Relaxed structures: AgCdAlTe3

In AgCdAlTe3, one Al atom in 6 was replaced by Co or Sn. All runs used one cell of 36 atoms, in which the atoms and the lattice relaxed.

AgCdAlTe3 (Cm), relaxed in r2SCAN+rVV10:
{"group": "Cm", "cell": {"a": 14.829, "b": 4.425, "c": 6.436, "beta": 115.71}, "sites": [["Ag", "2a", 0.0004, 0, 0.9975], ["Al", "2a", 0.1601, 0.5, 0.6396], ["Cd", "2a", 0.3288, 0, 0.3229], ["Te", "2a", 0.0021, 0.5, 0.2535], ["Te", "2a", 0.1608, 0, 0.8808], ["Te", "2a", 0.3248, 0.5, 0.5875]]}

Co substituting for Al in AgCdAlTe3 (Cm), 1 in 6, spin-polarized, relaxed in r2SCAN:
36
Lattice="4.674 -6.5877 5.8225 -4.674 -6.5877 -5.8225 5.5751 0 -11.7526" pbc="T T T"
Ag 0.929 -6.588 -17.517
Te 2.429 -6.588 -15.183
Cd 1.566 -8.736 -13.638
Cd 1.566 -4.44 -13.638
Ag -1.877 -6.588 -11.665
Te 2.849 -8.782 -11.045
Te 2.849 -4.394 -11.045
Al 2.16 -10.977 -9.626
Al 2.163 -6.588 -9.624
Al 2.16 -2.198 -9.626
Te 7.049 -8.785 -9.337
Te -0.427 -6.588 -9.266
Te 7.049 -4.391 -9.337
Cd 6.23 -6.588 -7.781
Cd -1.192 -8.81 -7.676
Cd -1.192 -4.365 -7.676
Te 3.459 -10.975 -7.382
Te 3.449 -6.588 -7.371
Te 3.459 -2.2 -7.382
Ag 2.728 -8.793 -5.852
Ag 2.728 -4.382 -5.852
Te 7.525 -6.588 -5.216
Te 0.041 -8.768 -5.128
Te 0.041 -4.408 -5.128
Al -0.601 -10.959 -3.775
Co -0.605 -6.588 -3.781
Al -0.601 -2.216 -3.775
Te 4.243 -8.774 -3.482
Te 4.243 -4.402 -3.482
Cd 3.41 -6.588 -1.881
Te 0.641 -6.588 -1.56
Te 0.673 -10.978 -1.502
Te 0.673 -2.197 -1.502
Ag 0.033 -8.752 0.016
Ag 0.033 -4.424 0.016
Te 4.742 -6.588 0.667

Co substituting for Al in AgCdAlTe3 (Cm), 1 in 6, spin-polarized, relaxed in PBEsol:
36
Lattice="4.6196 -6.5543 5.7351 -4.6196 -6.5543 -5.7351 5.486 0 -11.5567" pbc="T T T"
Ag 0.911 -6.554 -17.222
Te 2.432 -6.554 -14.955
Cd 1.524 -8.689 -13.437
Cd 1.524 -4.419 -13.437
Ag -1.878 -6.554 -11.49
Te 2.815 -8.738 -10.889
Te 2.815 -4.371 -10.889
Al 2.119 -10.92 -9.466
Al 2.126 -6.554 -9.472
Al 2.119 -2.188 -9.466
Te 6.921 -8.734 -9.198
Te 6.921 -4.375 -9.198
Te -0.462 -6.554 -9.131
Cd 6.141 -6.554 -7.64
Cd -1.176 -8.756 -7.549
Cd -1.176 -4.353 -7.549
Te 3.402 -10.917 -7.221
Te 3.393 -6.554 -7.213
Te 3.402 -2.191 -7.221
Ag 2.682 -8.746 -5.755
Ag 2.682 -4.363 -5.755
Te 7.457 -6.554 -5.129
Te 0.048 -8.663 -5.023
Te 0.048 -4.446 -5.023
Al -0.585 -10.893 -3.712
Co -0.587 -6.554 -3.746
Al -0.585 -2.216 -3.712
Te 4.149 -8.729 -3.419
Te 4.149 -4.379 -3.419
Cd 3.331 -6.554 -1.845
Te 0.57 -6.554 -1.572
Te 0.667 -10.919 -1.434
Te 0.667 -2.19 -1.434
Ag 0.027 -8.697 0.006
Ag 0.027 -4.412 0.006
Te 4.693 -6.554 0.642

Co substituting for Al in AgCdAlTe3 (Cm), 1 in 6, spin-polarized, relaxed in r2SCAN+rVV10:
36
Lattice="4.644 -6.5451 5.7903 -4.644 -6.5451 -5.7903 5.5471 0 -11.6937" pbc="T T T"
Ag 0.927 -6.545 -17.423
Te 2.425 -6.545 -15.11
Cd 1.563 -8.679 -13.567
Cd 1.563 -4.412 -13.567
Ag -1.863 -6.545 -11.598
Te 2.841 -8.725 -10.995
Te 2.841 -4.365 -10.995
Al 2.153 -10.906 -9.578
Al 2.155 -6.545 -9.577
Al 2.153 -2.184 -9.578
Te 7.007 -8.728 -9.296
Te 7.007 -4.363 -9.296
Te -0.426 -6.545 -9.22
Cd 6.196 -6.545 -7.74
Cd -1.183 -8.755 -7.635
Cd -1.183 -4.336 -7.635
Te 3.444 -10.905 -7.339
Te 3.432 -6.545 -7.328
Te 3.444 -2.185 -7.339
Ag 2.713 -8.737 -5.821
Ag 2.713 -4.353 -5.821
Te 7.489 -6.545 -5.196
Te 0.047 -8.707 -5.103
Te 0.047 -4.383 -5.103
Al -0.594 -10.888 -3.755
Co -0.596 -6.545 -3.768
Al -0.594 -2.202 -3.755
Te 4.214 -8.715 -3.469
Te 4.214 -4.375 -3.469
Cd 3.387 -6.545 -1.869
Te 0.632 -6.545 -1.553
Te 0.67 -10.907 -1.487
Te 0.67 -2.183 -1.487
Ag 0.029 -8.693 0.02
Ag 0.029 -4.397 0.02
Te 4.718 -6.545 0.656

Co substituting for Al in AgCdAlTe3 (Cm), 1 in 6, spin-polarized, relaxed in HSE06:
36
Lattice="4.6858 -6.5995 5.8357 -4.6858 -6.5995 -5.8357 5.5862 0 -11.7768" pbc="T T T"
Ag 0.92 -6.6 -17.561
Te 2.401 -6.599 -15.205
Cd 1.563 -8.754 -13.661
Cd 1.563 -4.445 -13.661
Ag -1.881 -6.6 -11.689
Te 2.84 -8.797 -11.06
Te 2.84 -4.402 -11.06
Al 2.164 -10.998 -9.645
Al 2.164 -6.599 -9.642
Al 2.164 -2.201 -9.645
Te 7.07 -8.802 -9.343
Te -0.423 -6.599 -9.28
Te 7.07 -4.397 -9.343
Cd 6.239 -6.6 -7.798
Cd -1.199 -8.831 -7.708
Cd -1.199 -4.368 -7.708
Te 3.468 -10.998 -7.411
Te 3.458 -6.599 -7.401
Te 3.468 -2.201 -7.411
Ag 2.746 -8.811 -5.867
Ag 2.746 -4.388 -5.867
Te 0.041 -8.825 -5.159
Te 7.525 -6.6 -5.224
Te 0.041 -4.374 -5.159
Al -0.609 -10.988 -3.78
Co -0.604 -6.6 -3.795
Al -0.609 -2.211 -3.78
Te 4.261 -8.785 -3.486
Te 4.261 -4.414 -3.486
Cd 3.433 -6.599 -1.88
Te 0.676 -10.995 -1.518
Te 0.671 -6.599 -1.538
Te 0.676 -2.204 -1.518
Ag 0.029 -8.774 0.031
Ag 0.029 -4.425 0.031
Te 4.749 -6.599 0.682

Sn substituting for Al in AgCdAlTe3 (Cm), 1 in 6, relaxed in r2SCAN:
36
Lattice="4.6969 -6.8157 5.8021 -4.6969 -6.8157 -5.8021 5.5225 0 -11.6471" pbc="T T T"
Ag 0.825 -6.816 -17.424
Te 2.222 -6.816 -14.99
Cd 1.528 -9.109 -13.494
Cd 1.528 -4.522 -13.494
Ag 5.504 -9.116 -11.616
Ag -1.893 -6.816 -11.585
Ag 5.504 -4.515 -11.616
Te 2.771 -9.086 -10.903
Te 2.771 -4.545 -10.903
Al 2.131 -11.375 -9.547
Al 2.105 -6.816 -9.525
Al 2.131 -2.256 -9.547
Te 6.982 -9.071 -9.205
Te -0.485 -6.816 -9.15
Te 6.982 -4.56 -9.205
Cd 6.161 -6.816 -7.699
Te 3.436 -11.403 -7.318
Te 3.378 -6.816 -7.279
Te 3.436 -2.228 -7.318
Ag 2.796 -9.134 -5.888
Ag 2.796 -4.498 -5.888
Te 0.081 -9.421 -5.23
Te 0.081 -4.21 -5.23
Te 7.475 -6.816 -5.141
Sn -0.497 -6.816 -3.884
Te 4.225 -9.048 -3.462
Te 4.225 -4.583 -3.462
Cd 3.408 -11.288 -1.938
Cd 3.476 -6.816 -1.872
Cd 3.408 -2.343 -1.938
Te 0.642 -11.367 -1.451
Te 0.642 -2.264 -1.451
Te 0.715 -6.816 -1.333
Te 4.757 -6.816 0.706
Al 4.059 -8.991 2.1
Al 4.059 -4.641 2.1

Sn substituting for Al in AgCdAlTe3 (Cm), 1 in 6, relaxed in PBEsol:
36
Lattice="4.6586 -6.7703 5.7306 -4.6586 -6.7703 -5.7306 5.4435 0 -11.4761" pbc="T T T"
Ag 0.783 -6.77 -17.19
Te 2.136 -6.77 -14.79
Cd 1.488 -9.05 -13.305
Cd 1.488 -4.491 -13.305
Ag 5.429 -9.056 -11.453
Ag 5.429 -4.485 -11.453
Ag -1.891 -6.77 -11.438
Te 2.749 -9.029 -10.762
Te 2.749 -4.512 -10.762
Al 2.092 -11.299 -9.41
Al 2.071 -6.77 -9.395
Al 2.092 -2.241 -9.41
Te 6.867 -9.012 -9.081
Te 6.867 -4.528 -9.081
Te -0.52 -6.77 -9.042
Cd 6.087 -6.77 -7.584
Te 3.385 -11.324 -7.173
Te 3.385 -2.217 -7.173
Te 3.331 -6.77 -7.142
Ag 2.761 -9.066 -5.802
Ag 2.761 -4.474 -5.802
Te 0.093 -9.339 -5.17
Te 0.093 -4.201 -5.17
Te 7.41 -6.77 -5.071
Sn -0.508 -6.77 -3.825
Te 4.148 -8.989 -3.414
Te 4.148 -4.551 -3.414
Cd 3.372 -11.22 -1.905
Cd 3.372 -2.321 -1.905
Cd 3.427 -6.77 -1.842
Te 0.633 -11.292 -1.398
Te 0.633 -2.249 -1.398
Te 0.697 -6.77 -1.275
Te 4.736 -6.77 0.682
Al 4.023 -8.932 2.076
Al 4.023 -4.608 2.076

Sn substituting for Al in AgCdAlTe3 (Cm), 1 in 6, relaxed in r2SCAN+rVV10:
36
Lattice="4.6685 -6.7835 5.7612 -4.6685 -6.7835 -5.7612 5.4821 0 -11.5593" pbc="T T T"
Ag 0.814 -6.784 -17.281
Te 2.224 -6.784 -14.884
Cd 1.527 -9.065 -13.401
Cd 1.527 -4.502 -13.401
Ag 5.456 -9.068 -11.534
Ag -1.883 -6.784 -11.493
Ag 5.456 -4.499 -11.534
Te 2.75 -9.042 -10.822
Te 2.75 -4.525 -10.822
Al 2.116 -11.323 -9.476
Al 2.084 -6.784 -9.455
Al 2.116 -2.244 -9.476
Te 6.919 -9.022 -9.141
Te -0.497 -6.784 -9.076
Te 6.919 -4.545 -9.141
Cd 6.106 -6.784 -7.634
Te 3.422 -11.357 -7.257
Te 3.422 -2.21 -7.257
Te 3.341 -6.784 -7.209
Ag 2.777 -9.099 -5.846
Ag 2.777 -4.468 -5.846
Te 0.084 -9.391 -5.196
Te 0.084 -4.176 -5.196
Te 7.429 -6.784 -5.105
Sn -0.47 -6.784 -3.887
Te 4.189 -9.004 -3.438
Te 4.189 -4.563 -3.438
Cd 3.381 -11.231 -1.922
Cd 3.451 -6.784 -1.855
Cd 3.381 -2.336 -1.922
Te 0.633 -11.315 -1.425
Te 0.633 -2.252 -1.425
Te 0.704 -6.784 -1.329
Te 4.733 -6.784 0.699
Al 4.028 -8.941 2.092
Al 4.028 -4.626 2.092

Sn substituting for Al in AgCdAlTe3 (Cm), 1 in 6, relaxed in HSE06:
36
Lattice="4.7007 -6.8116 5.8112 -4.7007 -6.8116 -5.8112 5.5352 0 -11.6721" pbc="T T T"
Ag 0.831 -6.812 -17.464
Te 2.225 -6.812 -15.011
Cd 1.528 -9.108 -13.519
Cd 1.528 -4.515 -13.519
Ag 5.518 -9.113 -11.64
Ag -1.894 -6.812 -11.609
Ag 5.518 -4.51 -11.64
Te 2.772 -9.082 -10.924
Te 2.772 -4.541 -10.924
Al 2.137 -11.367 -9.565
Al 2.137 -2.256 -9.565
Al 2.115 -6.812 -9.546
Te 7.007 -9.068 -9.222
Te -0.471 -6.812 -9.169
Te 7.007 -4.556 -9.222
Cd 6.184 -6.812 -7.721
Te 3.44 -11.391 -7.341
Te 3.398 -6.812 -7.312
Te 3.44 -2.232 -7.341
Ag 2.802 -9.12 -5.895
Ag 2.802 -4.503 -5.895
Te 0.073 -9.399 -5.227
Te 0.073 -4.224 -5.227
Te 7.478 -6.812 -5.148
Sn -0.517 -6.812 -3.879
Te 4.241 -9.046 -3.462
Te 4.241 -4.577 -3.462
Cd 3.42 -11.286 -1.941
Cd 3.483 -6.812 -1.882
Cd 3.42 -2.337 -1.941
Te 0.651 -11.36 -1.47
Te 0.651 -2.263 -1.47
Te 0.719 -6.812 -1.351
Te 4.751 -6.812 0.704
Al 4.066 -8.988 2.098
Al 4.066 -4.636 2.098
